Relaxed surfaces of TeS2 (C2)

Miller indices refer to the conventional cell with roughly a = 7.5 Å, b = 4.2 Å, c = 4.8 Å, beta = 90.5°. A slab's termination, or an adsorbate's site, needn't be the most stable one. Unless it was free, the lattice is the bulk crystal's, which may come from another functional.

A (100) slab (8 S and 4 Te atoms), relaxed in r2SCAN+rVV10:
12
Lattice="4.1718 0 0 0 4.9192 0 0 0 27.6161" pbc="T T F"
S 4.161 1.761 7.078
Te 2.639 4.916 7.866
S 0.023 3.163 8.616
S 2.106 1.755 11.071
Te 0.546 0.002 11.832
S 2.105 3.169 12.6
S 0.019 1.762 15.016
Te 2.632 0.01 15.784
S 0.02 3.176 16.545
S 2.109 1.768 19
Te 0.553 0.015 19.75
S 2.075 3.17 20.538

A (310) slab (14 S and 7 Te atoms), relaxed in r2SCAN+rVV10 with the first 9 atoms held:
21
Lattice="4.9192 0 0 0.004 7.3959 0 0 0 29.0801" pbc="T T F"
Te 4.919 5.754 11.577
S 3.164 0.085 11.761
S 1.752 6.666 13.055
Te 4.915 1.888 13.801
S 3.164 3.615 13.985
S 1.748 2.8 15.279
Te 4.915 5.418 16.025
S 3.164 7.145 16.209
S 1.748 6.329 17.503
S 3.314 7.375 7.144
Te 0.149 5.722 7.369
S 1.888 6.879 8.594
Te 4.896 2.127 9.371
S 3.117 3.792 9.54
S 1.694 3.007 10.866
Te 0 1.646 18.217
S 3.151 3.347 18.31
S 1.725 2.658 19.637
Te 4.852 5.385 20.382
S 3.119 7.098 20.592
S 1.673 6.288 21.822

A (40-1) slab (36 S and 18 Te atoms), relaxed in r2SCAN+rVV10 with the first 24 atoms held:
54
Lattice="8.3436 0 0 2.0859 10.5951 0 0 0 30.8491" pbc="T T F"
S 2.102 5.013 12.621
S 6.274 5.013 12.621
S 2.102 1.193 12.737
S 6.274 1.193 12.737
Te 4.715 3.103 12.679
Te 8.887 3.103 12.679
Te 4.715 7.669 14.509
Te 8.887 7.669 14.509
S 2.102 9.579 14.451
S 6.274 9.579 14.451
S 2.102 5.758 14.568
S 6.274 5.758 14.568
Te 2.629 1.64 16.34
Te 6.801 1.64 16.34
S 4.188 3.55 16.282
S 8.36 3.55 16.282
S 2.102 10.324 16.398
S 6.274 10.324 16.398
S 4.188 8.116 18.112
S 8.36 8.116 18.112
S 4.188 4.295 18.228
S 8.36 4.295 18.228
Te 2.629 6.206 18.17
Te 6.801 6.206 18.17
S 4.453 2.127 6.955
S 8.187 1.944 7.115
Te 6.22 0.552 7.163
Te 2.672 4.621 8.835
S 4.191 6.575 8.862
S 8.288 6.551 8.895
S 4.143 2.721 8.975
S 8.354 2.714 9.027
Te 6.79 4.627 9.012
S 2.096 0.455 10.791
S 6.235 0.477 10.788
S 4.156 7.233 10.83
S 8.372 7.26 10.85
Te 2.61 9.147 10.816
Te 6.789 9.147 10.842
Te 0.532 0.166 20.031
Te 4.698 0.158 20.008
S 2.094 2.072 20.046
S 6.267 2.053 19.97
S 4.159 8.832 20.063
S 8.343 8.853 20.057
Te 4.71 4.679 21.835
S 6.269 6.594 21.807
S 6.215 2.761 21.927
S 2.065 6.588 21.883
S 2.1 2.729 22.015
Te 8.932 4.692 22.019
S 6.116 7.365 23.72
Te 4.149 8.758 23.684
S 2.382 7.184 23.902
